Relaxed point defects in AlInAs2 (I-42d)

Each is one defect in a periodic cell, named by the atoms that it adds and removes. Nearby atoms may have rearranged, and its site needn't be the most stable one. Unless it was free, the lattice is the bulk crystal's, which may come from another functional.

One interstitial In atom (Al12As24In13, charge +3), loosely relaxed in r2SCAN+rVV10:
49
Lattice="2.9356 -8.8069 -5.8446 2.9356 8.8069 -5.8446 8.8069 -2.9356 5.8446" pbc="T T T"
In 8.808 -0.003 -8.717
Al 5.865 2.927 -8.75
Al 5.855 -2.947 -8.641
As 4.384 -4.288 -7.276
As 7.349 -1.62 -7.28
As 4.413 1.591 -7.307
Al 2.943 -2.948 -5.852
Al 8.797 2.913 -5.863
Al 2.958 -8.67 -5.797
In 5.867 -5.854 -5.803
Al 8.767 -2.953 -5.826
In 5.841 -0.048 -5.843
As 7.496 -4.415 -4.367
As 4.255 -1.515 -4.379
As 10.099 -1.451 -4.423
As 7.446 1.469 -4.427
As 4.291 -7.317 -4.318
As 13.325 -4.352 -4.29
As 4.242 4.357 -4.328
Al 8.69 -0.057 -3.03
Al 3.009 0.03 -3.017
Al 8.765 -5.891 -2.911
In 5.889 -2.951 -2.92
In 11.557 -2.839 -2.803
In 5.954 2.825 -2.806
As 4.424 -4.582 -1.483
As 7.335 -1.32 -1.457
As 10.21 1.25 -1.468
As 7.311 4.593 -1.47
As 10.271 -10.434 -1.444
As 7.333 -7.197 -1.438
As 10.249 -4.609 -1.448
As 1.528 -1.281 -1.434
As 4.353 1.299 -1.426
In 11.691 2.95 -0.133
In 8.803 -8.811 -0.017
In 8.787 -2.965 -0.025
Al 11.715 -0.149 0.018
Al 5.862 -0.024 -0.01
In 3.133 -2.958 0.054
In 8.586 2.921 0.066
As 10.466 -7.394 1.425
As 7.134 -4.389 1.431
As 10.365 -1.518 1.479
As 4.59 -1.433 1.533
As 7.127 1.396 1.532
In 8.816 -5.883 2.679
Al 5.895 -2.939 2.941
In 8.807 -0.02 2.957

One interstitial In atom (Al12As24In13, charge +1), relaxed in r2SCAN+rVV10:
49
Lattice="2.9356 -8.8069 -5.8446 2.9356 8.8069 -5.8446 8.8069 -2.9356 5.8446" pbc="T T T"
Al 5.982 -2.891 -8.716
As 4.477 1.612 -7.374
As 4.426 -4.274 -7.27
As 7.367 -1.528 -7.279
Al 3.031 2.901 -5.944
In 5.937 -5.882 -5.836
Al 2.97 -2.913 -5.843
Al 8.781 -2.868 -5.835
In 5.878 0.04 -5.827
In 11.705 0.044 -5.787
As 4.297 -7.34 -4.412
As 7.536 -4.39 -4.393
As 13.369 -4.392 -4.389
As 4.287 -1.455 -4.383
As 10.126 -1.463 -4.357
As 7.546 1.485 -4.415
As 4.346 4.428 -4.444
Al 2.997 -5.855 -2.971
In 5.87 2.891 -3.012
In 5.918 -8.782 -2.941
Al 8.853 -5.837 -2.927
In 5.923 -2.916 -2.941
In 11.76 -2.925 -2.928
Al 2.977 -0.01 -2.921
Al 8.811 0.01 -2.937
As 7.15 4.73 -1.662
As 7.385 -7.167 -1.486
As 4.454 -4.545 -1.505
As 10.319 -4.539 -1.46
As 1.496 -1.308 -1.482
As 7.374 -1.298 -1.467
As 4.445 1.332 -1.49
As 10.298 1.367 -1.533
As 10.108 -10.587 -1.301
In 8.657 3.213 -0.288
In 3.022 -2.906 -0.055
Al 5.909 -5.853 -0.042
In 8.835 -2.927 -0.019
Al 0.056 -0.035 0.014
Al 5.925 0.044 -0.039
As 10.472 -7.331 1.437
As 7.209 -4.387 1.435
As 4.598 -1.398 1.407
As 7.228 1.524 1.438
In 10.119 1.472 1.432
As 10.448 -1.486 1.473
Al 5.86 -2.911 2.819
In 8.859 -5.84 2.864
In 8.646 -0.224 3.169

One interstitial In atom (Al12As24In13, charge +2, atomic moments summing to 0.6 μB), relaxed in r2SCAN+rVV10:
49
Lattice="2.9356 -8.8069 -5.8446 2.9356 8.8069 -5.8446 8.8069 -2.9356 5.8446" pbc="T T T"
Al 6.01 -2.857 -8.686
As 4.497 1.58 -7.397
As 4.428 -4.265 -7.295
As 7.398 -1.51 -7.268
Al 3.065 2.87 -5.982
Al 2.954 -2.905 -5.853
In 5.935 -5.891 -5.845
Al 8.784 -2.875 -5.817
In 5.891 0.036 -5.808
In 11.701 0.055 -5.793
As 4.283 -7.335 -4.414
As 7.52 -4.396 -4.394
As 13.373 -4.419 -4.389
As 4.282 -1.456 -4.392
As 10.133 -1.456 -4.359
As 7.55 1.494 -4.406
As 4.306 4.436 -4.445
In 5.925 -8.758 -2.95
Al 2.994 -5.847 -2.973
In 5.857 2.887 -3.002
Al 8.854 -5.832 -2.926
In 5.9 -2.928 -2.935
In 11.742 -2.94 -2.929
Al 2.989 0.009 -2.929
Al 8.803 0.002 -2.932
As 7.158 4.717 -1.646
As 7.386 -7.158 -1.49
As 4.434 -4.547 -1.488
As 10.304 -4.531 -1.454
As 1.497 -1.286 -1.498
As 7.363 -1.308 -1.478
As 4.448 1.326 -1.479
As 10.303 1.357 -1.509
As 10.108 -10.584 -1.301
In 8.658 3.191 -0.287
In 3.006 -2.881 -0.07
Al 5.908 -5.849 -0.043
In 8.815 -2.918 -0.021
Al 0.06 -0.038 0.009
Al 5.932 0.023 -0.042
As 10.466 -7.33 1.435
As 7.212 -4.394 1.44
As 4.589 -1.402 1.414
In 10.137 1.466 1.437
As 10.452 -1.451 1.452
As 7.257 1.499 1.451
Al 5.861 -2.918 2.816
In 8.869 -5.832 2.872
In 8.646 -0.228 3.179

In in place of one As atom (Al12As23In13, charge -2), loosely relaxed in r2SCAN+rVV10:
48
Lattice="2.9356 -8.8069 -5.8446 2.9356 8.8069 -5.8446 8.8069 -2.9356 5.8446" pbc="T T T"
Al 5.864 -2.898 -8.777
Al 5.815 3.014 -8.677
As 4.437 -4.217 -7.318
As 7.381 -1.656 -7.289
As 4.354 1.655 -7.231
Al 2.967 -2.926 -5.854
In 5.909 -0.001 -5.884
In 5.864 -5.899 -5.778
Al 8.838 -2.941 -5.831
In 4.107 -7.35 -4.361
As 7.559 -4.395 -4.38
As 13.336 -4.426 -4.439
As 4.285 -1.453 -4.394
As 10.165 -1.456 -4.389
As 7.525 1.472 -4.412
As 4.236 4.421 -4.385
In 5.875 -8.774 -2.95
In 5.878 2.927 -2.958
Al 8.807 -5.881 -2.9
In 5.884 -2.97 -2.939
In 11.791 -2.921 -2.93
Al 2.954 -0.004 -2.926
Al 8.822 -0.007 -2.943
As 10.219 -10.459 -1.527
As 10.308 -4.546 -1.47
As 1.452 -1.355 -1.535
As 7.353 -1.32 -1.482
As 4.433 1.328 -1.493
As 10.256 1.322 -1.463
As 7.341 4.547 -1.485
As 7.399 -7.22 -1.42
As 4.397 -4.507 -1.404
In 8.894 -8.806 0.027
Al 5.902 -5.881 -0.042
In 2.925 -2.883 0.017
In 8.818 -2.941 -0.009
Al 5.858 -0.019 -0.03
Al 11.687 0.003 0.042
In 8.755 2.906 0.023
As 7.171 -4.404 1.432
As 10.433 -7.275 1.478
As 4.571 -1.466 1.453
As 10.392 -1.466 1.498
As 7.151 1.434 1.472
In 8.774 -5.872 2.876
Al 5.84 -2.942 2.859
In 8.795 0.018 2.976
Al 8.761 -2.985 5.729

In in place of one As atom (Al12As23In13, charge -1, atomic moments summing to 0.5 μB), loosely relaxed in r2SCAN+rVV10:
48
Lattice="2.9356 -8.8069 -5.8446 2.9356 8.8069 -5.8446 8.8069 -2.9356 5.8446" pbc="T T T"
Al 5.871 -2.896 -8.804
In 8.799 0.103 -8.668
Al 5.837 2.965 -8.57
As 4.454 -4.215 -7.338
As 7.36 -1.641 -7.292
As 4.348 1.605 -7.218
Al 2.989 -2.95 -5.852
In 5.927 -5.87 -5.833
Al 8.842 -2.93 -5.845
In 5.895 -0.024 -5.836
In 4.134 -7.343 -4.468
As 7.567 -4.381 -4.388
As 13.314 -4.437 -4.447
As 4.268 -1.475 -4.369
As 10.154 -1.463 -4.378
As 7.529 1.463 -4.407
As 4.242 4.415 -4.396
In 5.888 2.933 -2.97
Al 8.83 -5.866 -2.917
In 5.898 -2.965 -2.94
In 11.772 -2.948 -2.932
Al 2.946 0.003 -2.926
Al 8.813 -0.013 -2.928
As 10.189 -10.426 -1.568
As 1.437 -1.34 -1.534
As 7.345 -1.327 -1.463
As 4.449 1.327 -1.515
As 10.269 1.314 -1.473
As 7.334 4.555 -1.494
As 7.425 -7.165 -1.391
As 10.311 -4.565 -1.449
As 4.422 -4.502 -1.388
Al 11.607 5.813 -0.155
In 8.87 -8.829 0.03
Al 5.908 -5.863 0.002
In 2.896 -2.878 0.006
In 8.823 -2.942 -0.006
Al 5.849 -0.013 -0.026
Al 11.691 0.005 0.037
In 8.752 2.9 -0.01
As 10.501 -7.372 1.472
As 7.188 -4.389 1.459
As 10.399 -1.465 1.488
As 4.49 -1.412 1.455
As 7.156 1.439 1.46
Al 5.8 -2.917 2.846
In 8.812 -5.907 2.871
In 8.807 0.03 2.954

As in place of one Al atom (Al23As49In24, charge +2), relaxed in r2SCAN+rVV10:
96
Lattice="-8.8069 -8.8069 -5.8446 8.8069 -8.8069 -5.8446 5.8713 -5.8713 11.6893" pbc="T T T"
As 1.346 -16.143 -10.224
Al -0.06 -14.66 -8.756
As -1.469 -15.983 -7.281
As 1.476 -13.384 -7.338
In 5.84 -11.77 -5.9
In 0.003 -11.75 -5.86
In 0.007 -17.604 -5.815
Al -2.944 -14.66 -5.827
Al 2.94 -14.674 -5.849
In -5.836 -11.774 -5.782
Al 2.916 -8.806 -5.845
As 4.248 -19.079 -4.367
As 1.638 -16.134 -4.379
As -1.609 -13.206 -4.386
As 4.261 -13.207 -4.379
As -4.216 -10.271 -4.391
As 1.623 -10.284 -4.392
As 7.47 -10.269 -4.373
As -1.612 -7.334 -4.383
As 4.225 -7.327 -4.388
Al 2.943 -17.6 -2.91
In 0.011 -14.668 -2.922
In 5.879 -14.677 -2.911
Al -2.912 -11.746 -2.917
Al 2.937 -11.74 -2.928
Al 8.884 -11.75 -2.909
In -5.828 -8.87 -2.893
In 0.005 -8.811 -2.929
In 5.833 -8.738 -2.888
Al -2.939 -5.886 -2.933
Al 2.921 -5.858 -2.909
As 1.474 -18.923 -1.461
As -4.395 -13.051 -1.468
As 1.474 -13.047 -1.462
As 7.353 -13.024 -1.485
As -1.465 -10.42 -1.463
As 4.419 -10.433 -1.478
As -4.41 -7.184 -1.468
As 1.471 -7.19 -1.465
As -1.469 -4.581 -1.459
As 4.405 -4.545 -1.469
As 4.395 -16.284 -1.449
As 10.287 -10.425 -1.427
Al 0.003 -17.602 0.005
Al 5.876 -17.58 0
In -2.925 -14.681 -0.027
In 2.925 -14.661 0.016
In 8.829 -14.655 -0.003
Al -5.845 -11.755 0.016
Al 0.015 -11.72 -0.014
Al 5.887 -11.731 -0.005
In -2.931 -8.809 0.001
In 2.948 -8.803 -0.006
Al 0.005 -5.891 -0.001
In 2.912 -20.508 0.057
As -1.31 -13.201 1.433
As 4.563 -19.05 1.461
As 1.291 -16.139 1.489
As 7.192 -16.114 1.453
As 4.569 -13.198 1.45
As 10.459 -13.2 1.495
As 1.323 -10.267 1.456
As 7.19 -10.272 1.465
As -1.32 -7.334 1.463
As 4.566 -7.342 1.457
As 1.32 -4.425 1.462
In 2.937 -17.586 2.935
In 8.791 -17.608 2.899
Al 5.876 -14.657 2.92
Al 11.734 -14.744 2.91
Al 0.015 -14.605 2.912
In -2.868 -11.697 2.888
In 2.96 -11.721 2.903
In 8.806 -11.739 2.929
Al 0.017 -8.79 2.908
Al 5.88 -8.801 2.923
In 2.957 -5.886 2.931
As -1.459 -16.017 4.374
As 4.419 -15.981 4.377
As 10.255 -15.991 4.383
As 1.498 -13.355 4.377
As 7.341 -13.352 4.387
As 13.213 -13.332 4.373
As -1.46 -10.087 4.385
As 4.414 -10.113 4.382
As 1.468 -7.483 4.382
As 7.356 -7.494 4.376
As -2.932 -14.677 5.842
Al 2.963 -14.667 5.84
In 0.04 -11.709 5.781
In 5.872 -11.732 5.847
Al 2.927 -8.818 5.825
As 1.619 -10.275 7.311
As 7.5 -10.256 7.315
As 4.251 -7.341 7.277
In 5.811 -8.841 8.735

One interstitial Al atom (Al25As48In24, charge +3), relaxed in r2SCAN+rVV10:
97
Lattice="-8.8069 -8.8069 -5.8446 8.8069 -8.8069 -5.8446 5.8713 -5.8713 11.6893" pbc="T T T"
As 1.33 -16.108 -10.237
Al -0.02 -14.678 -8.772
As -1.467 -15.988 -7.312
As 1.439 -13.339 -7.335
Al 2.809 -14.685 -5.875
In -5.845 -11.755 -5.869
In -0.032 -11.738 -5.851
In 5.89 -11.521 -5.877
Al 5.877 -14.681 -5.787
As 4.213 -19.131 -4.359
As 1.602 -16.159 -4.388
As -1.624 -13.227 -4.397
As 4.304 -13.239 -4.446
As -4.215 -10.281 -4.399
As 1.649 -10.308 -4.419
As 7.531 -10.229 -4.354
As -1.599 -7.361 -4.415
As 4.245 -7.33 -4.402
In -5.967 -8.935 -3.039
In 0.034 -8.822 -2.96
Al -2.932 -5.876 -3.045
Al 2.91 -17.622 -2.933
In -0.022 -14.687 -2.923
Al -2.937 -11.782 -2.939
Al 8.817 -11.754 -2.939
Al 2.927 -11.716 -2.892
In 5.858 -8.772 -2.922
Al 2.952 -5.863 -2.932
In 5.87 -14.684 -2.688
As 1.463 -18.932 -1.466
As -4.406 -13.068 -1.474
As 1.486 -13.084 -1.485
As -1.413 -10.479 -1.527
As 4.429 -10.435 -1.479
As -4.387 -7.185 -1.463
As 1.501 -7.217 -1.497
As -1.48 -4.564 -1.463
As 4.415 -4.563 -1.474
As 4.353 -16.343 -1.424
As 7.381 -13.022 -1.418
As 10.257 -10.444 -1.444
In 2.936 -20.545 -0.013
Al 5.87 -17.631 0.016
In -2.928 -14.68 -0.018
In 2.91 -14.678 0.037
In 8.823 -14.697 0.028
Al 0.022 -11.77 -0.014
Al 5.862 -11.73 0.022
In -2.946 -9.035 -0.031
In 2.955 -8.821 -0.004
In 8.774 -8.808 -0.004
Al 0.13 -5.871 -0.031
Al 5.869 -5.877 -0.011
As -1.305 -13.223 1.443
As 1.292 -10.259 1.428
As -1.363 -7.314 1.399
As 4.566 -7.347 1.442
As 4.552 -19.091 1.454
As 1.297 -16.165 1.464
As 7.165 -16.139 1.451
As 4.546 -13.203 1.455
As 10.424 -13.203 1.461
As 7.182 -10.275 1.465
As 1.339 -4.397 1.459
In 2.937 -17.617 2.909
In 8.784 -17.616 2.887
Al 0.011 -14.675 2.909
Al 5.857 -14.669 2.919
Al 11.752 -14.651 2.909
In -2.916 -11.777 2.915
In 2.922 -11.726 2.906
In 8.8 -11.741 2.921
Al 0.013 -8.845 2.946
Al 5.867 -8.807 2.914
In 2.958 -5.889 2.905
As 10.224 -15.948 4.324
As -1.449 -15.972 4.408
As 4.397 -15.992 4.366
As 1.469 -13.357 4.364
As 7.329 -13.361 4.371
As 13.214 -13.363 4.379
As -1.492 -10.115 4.366
As 4.39 -10.114 4.362
As 1.451 -7.477 4.356
As 7.33 -7.504 4.377
Al 2.937 -14.671 5.81
Al 8.791 -14.652 5.839
Al -2.925 -14.647 5.839
In 0.012 -11.733 5.8
In 5.857 -11.733 5.806
Al 2.927 -8.808 5.805
Al 8.803 -8.807 5.832
Al 2.93 -2.971 5.828
As 1.608 -10.257 7.271
As 7.483 -10.295 7.293
As 4.215 -7.329 7.282
In 5.968 -8.671 8.651

As in place of one In atom (Al24As49In23, charge +2), relaxed in r2SCAN+rVV10:
96
Lattice="-8.8069 -8.8069 -5.8446 8.8069 -8.8069 -5.8446 5.8713 -5.8713 11.6893" pbc="T T T"
As 1.32 -16.15 -10.259
Al 0.07 -14.691 -8.766
As 1.475 -13.336 -7.32
As -1.402 -16.077 -7.238
Al 2.93 -14.686 -5.92
In 5.834 -11.787 -5.865
Al 2.936 -20.535 -5.771
As 0.009 -17.614 -5.846
Al -2.923 -14.682 -5.773
In -5.836 -11.758 -5.849
In 0.012 -11.709 -5.849
As 1.537 -16.204 -4.452
As 4.284 -19.072 -4.377
As 4.21 -13.271 -4.375
As -1.615 -13.176 -4.379
As -4.257 -10.264 -4.375
As 1.633 -10.252 -4.387
As 7.475 -10.292 -4.419
As -1.607 -7.329 -4.386
As 4.278 -7.338 -4.362
Al 2.929 -17.675 -2.922
In -0.052 -14.663 -2.905
In 5.872 -14.709 -2.929
Al 2.924 -11.752 -2.945
Al -2.942 -11.716 -2.909
Al 8.751 -11.726 -2.925
In 5.866 -8.87 -2.934
In 0.011 -8.786 -2.916
In -5.853 -8.745 -2.941
Al -2.909 -5.856 -2.933
Al 2.953 -5.871 -2.911
As 4.377 -16.313 -1.477
As 1.482 -13.077 -1.478
As 7.351 -13.083 -1.473
As -4.447 -13.005 -1.466
As -1.451 -10.427 -1.469
As 4.378 -10.435 -1.465
As -4.367 -7.185 -1.466
As -1.452 -4.551 -1.461
As 4.466 -4.592 -1.465
As 1.474 -18.93 -1.432
As 10.221 -10.341 -1.398
As 1.473 -7.156 -1.446
Al 5.89 -11.738 -0.072
In 2.962 -20.571 0.009
Al 0.016 -17.595 0.023
Al 5.857 -17.641 0
In 2.976 -14.654 0.008
In 8.807 -14.714 -0.003
In -2.966 -14.637 0.02
Al 0.006 -11.753 -0.014
In -2.896 -8.804 -0.002
In 2.913 -8.804 0
Al 0.008 -5.84 0.022
As 7.28 -10.211 1.393
As 4.561 -19.116 1.497
As 7.162 -16.153 1.452
As 1.347 -16.126 1.464
As -1.3 -13.21 1.454
As 4.614 -13.158 1.468
As 10.434 -13.243 1.457
As 1.316 -10.291 1.456
As -1.293 -7.331 1.464
As 4.54 -7.337 1.468
As 1.331 -4.359 1.492
In 2.956 -17.603 2.928
In 8.828 -17.601 2.884
Al 0.012 -14.676 2.92
Al 5.889 -14.667 2.926
Al 11.762 -14.7 2.927
In -2.906 -11.752 2.931
In 8.878 -11.757 2.934
In 2.943 -11.738 2.921
Al 0.006 -8.816 2.916
Al 5.894 -8.74 2.921
In 2.922 -5.863 2.94
As 4.457 -10.126 4.345
As -1.438 -16.008 4.382
As 4.407 -15.971 4.385
As 10.276 -15.996 4.379
As 1.477 -13.361 4.376
As 13.224 -13.372 4.373
As 7.358 -13.34 4.375
As -1.464 -10.116 4.383
As 1.478 -7.509 4.376
As 7.333 -7.471 4.417
Al 8.832 -14.668 5.842
In 0.023 -11.727 5.828
Al 2.973 -8.81 5.818
Al 2.939 -14.659 5.851
In 5.892 -11.733 5.854
As 1.652 -10.27 7.287
As 7.518 -10.268 7.315
As 4.26 -7.347 7.298
In 5.886 -8.802 8.766
Al 5.881 -5.89 11.667
